Relaxed surfaces of TiRu7O16 (Immm)

Miller indices refer to the conventional cell with roughly a = 6.4 Å, b = 6.4 Å, c = 12.4 Å. A slab's termination, or an adsorbate's site, needn't be the most stable one. Unless it was free, the lattice is the bulk crystal's, which may come from another functional.

A (001) slab (32 O, 14 Ru and 2 Ti atoms), relaxed in RPBE with the first 30 atoms held:
48
Lattice="6.4934 0 0 0 6.5116 0 0 0 25.5557" pbc="T T F"
O 1.837 0 6.093
O 4.656 0 6.093
O 1.392 3.256 6.217
Ru 3.247 3.256 6.244
O 5.101 3.256 6.217
Ti 0 0 6.454
Ru 3.247 0 7.485
Ru 0 3.256 7.557
O 0 1.343 7.68
O 3.247 1.951 7.671
O 3.247 4.561 7.671
O 0 5.169 7.68
Ru 0 0 9.166
O 1.955 0 9.192
O 4.539 0 9.192
O 1.292 3.256 9.195
Ru 3.247 3.256 9.221
O 5.201 3.256 9.195
Ru 3.247 0 10.725
O 0 1.268 10.734
Ru 0 3.256 10.721
O 0 5.243 10.734
O 3.247 1.962 10.769
O 3.247 4.549 10.769
Ru 0 0 12.287
O 1.991 0 12.287
O 4.502 0 12.287
O 1.244 3.256 12.287
Ti 3.247 3.256 12.287
O 5.25 3.256 12.287
Ru 3.247 0 13.802
O 0 1.263 13.841
O 3.247 1.991 13.827
Ru 0 3.256 13.811
O 3.247 4.521 13.827
O 0 5.248 13.841
O 1.967 0 15.353
O 4.526 0 15.353
O 1.281 3.256 15.358
O 5.212 3.256 15.358
Ru 0 0 15.529
Ru 3.247 3.256 15.513
Ru 3.247 0 16.791
Ru 0 3.256 16.794
O 0 1.401 16.874
O 3.247 1.853 16.857
O 3.247 4.658 16.857
O 0 5.111 16.874

A (001) slab (32 O, 14 Ru and 2 Ti atoms), relaxed in RPBE with the first 30 atoms held:
48
Lattice="6.4934 0 0 0 6.5116 0 0 0 25.5557" pbc="T T F"
Ru 3.247 0 6.237
O 0 1.399 6.161
O 3.247 1.857 6.18
Ru 0 3.256 6.238
O 3.247 4.655 6.18
O 0 5.112 6.161
Ru 0 0 7.514
Ru 3.247 3.256 7.538
O 1.967 0 7.676
O 4.526 0 7.676
O 1.282 3.256 7.675
O 5.211 3.256 7.675
Ru 3.247 0 9.207
O 0 1.268 9.216
O 3.247 1.962 9.25
Ru 0 3.256 9.203
O 3.247 4.549 9.25
O 0 5.243 9.216
Ru 0 0 10.769
O 1.991 0 10.769
O 4.502 0 10.769
O 1.244 3.256 10.769
Ti 3.247 3.256 10.769
O 5.25 3.256 10.769
Ru 3.247 0 12.33
O 0 1.268 12.321
O 3.247 1.962 12.287
Ru 0 3.256 12.334
O 3.247 4.549 12.287
O 0 5.243 12.321
Ru 0 0 13.845
Ru 3.247 3.256 13.815
O 2.003 0 13.907
O 4.49 0 13.907
O 1.267 3.256 13.863
O 5.227 3.256 13.863
O 0 1.342 15.346
O 0 5.169 15.346
O 3.247 1.959 15.382
O 3.247 4.553 15.382
Ru 0 3.256 15.5
Ru 3.247 0 15.578
Ti 0 0 16.57
O 1.391 3.256 16.837
Ru 3.247 3.256 16.808
O 5.103 3.256 16.837
O 1.831 0 16.967
O 4.663 0 16.967

A (001) slab with H added as an adsorbate (1 H, 32 O, 14 Ru and 2 Ti atoms), relaxed in RPBE with the first 30 atoms held:
49
Lattice="6.4934 0 0 0 6.5116 0 0 0 25.5557" pbc="T T F"
Ru 3.247 0 6.237
O 0 1.399 6.161
O 3.247 1.857 6.18
Ru 0 3.256 6.238
O 3.247 4.655 6.18
O 0 5.112 6.161
Ru 0 0 7.514
Ru 3.247 3.256 7.538
O 1.967 0 7.676
O 4.526 0 7.676
O 1.282 3.256 7.675
O 5.211 3.256 7.675
Ru 3.247 0 9.207
O 0 1.268 9.216
O 3.247 1.962 9.25
Ru 0 3.256 9.203
O 3.247 4.549 9.25
O 0 5.243 9.216
Ru 0 0 10.769
O 1.991 0 10.769
O 4.502 0 10.769
O 1.244 3.256 10.769
Ti 3.247 3.256 10.769
O 5.25 3.256 10.769
Ru 3.247 0 12.33
O 0 1.268 12.321
O 3.247 1.962 12.287
Ru 0 3.256 12.334
O 3.247 4.549 12.287
O 0 5.243 12.321
Ru 3.249 3.256 13.814
Ru 0.006 0 13.854
O 1.984 0 13.904
O 4.507 0 13.906
O 1.261 3.256 13.869
O 5.237 3.256 13.87
O 6.49 1.323 15.397
O 3.252 1.946 15.363
O 3.252 4.566 15.363
O 6.49 5.189 15.397
Ru 3.27 0 15.506
Ru 0.011 3.256 15.513
Ti 6.348 0 16.624
O 1.403 3.256 16.828
Ru 3.26 3.256 16.795
O 5.111 3.256 16.831
O 4.638 0 17.136
O 1.792 0 17.198
H 2.322 0 18.01

A (001) slab with H added as an adsorbate (1 H, 32 O, 14 Ru and 2 Ti atoms), relaxed in RPBE with the first 30 atoms held:
49
Lattice="6.4934 0 0 0 6.5116 0 0 0 25.5557" pbc="T T F"
Ru 3.247 0 6.237
O 0 1.399 6.161
O 3.247 1.857 6.18
Ru 0 3.256 6.238
O 3.247 4.655 6.18
O 0 5.112 6.161
Ru 0 0 7.514
Ru 3.247 3.256 7.538
O 1.967 0 7.676
O 4.526 0 7.676
O 1.282 3.256 7.675
O 5.211 3.256 7.675
Ru 3.247 0 9.207
O 0 1.268 9.216
O 3.247 1.962 9.25
Ru 0 3.256 9.203
O 3.247 4.549 9.25
O 0 5.243 9.216
Ru 0 0 10.769
O 1.991 0 10.769
O 4.502 0 10.769
O 1.244 3.256 10.769
Ti 3.247 3.256 10.769
O 5.25 3.256 10.769
Ru 3.247 0 12.33
O 0 1.268 12.321
O 3.247 1.962 12.287
Ru 0 3.256 12.334
O 3.247 4.549 12.287
O 0 5.243 12.321
Ru 6.485 0 13.842
Ru 3.256 3.256 13.819
O 5.201 3.255 13.84
O 4.487 -0.001 13.911
O 1.296 3.255 13.862
O 2.008 6.511 13.92
O 6.48 1.359 15.318
O 6.48 5.151 15.317
O 3.261 1.972 15.421
Ru 0.045 3.255 15.416
O 3.262 4.537 15.423
Ru 3.252 6.51 15.584
Ti 6.486 6.51 16.538
Ru 3.111 3.253 16.833
O 1.287 3.253 16.919
O 4.683 0.003 17.007
O 5.163 3.261 17.011
O 1.8 6.511 16.998
H 5.627 3.239 17.864
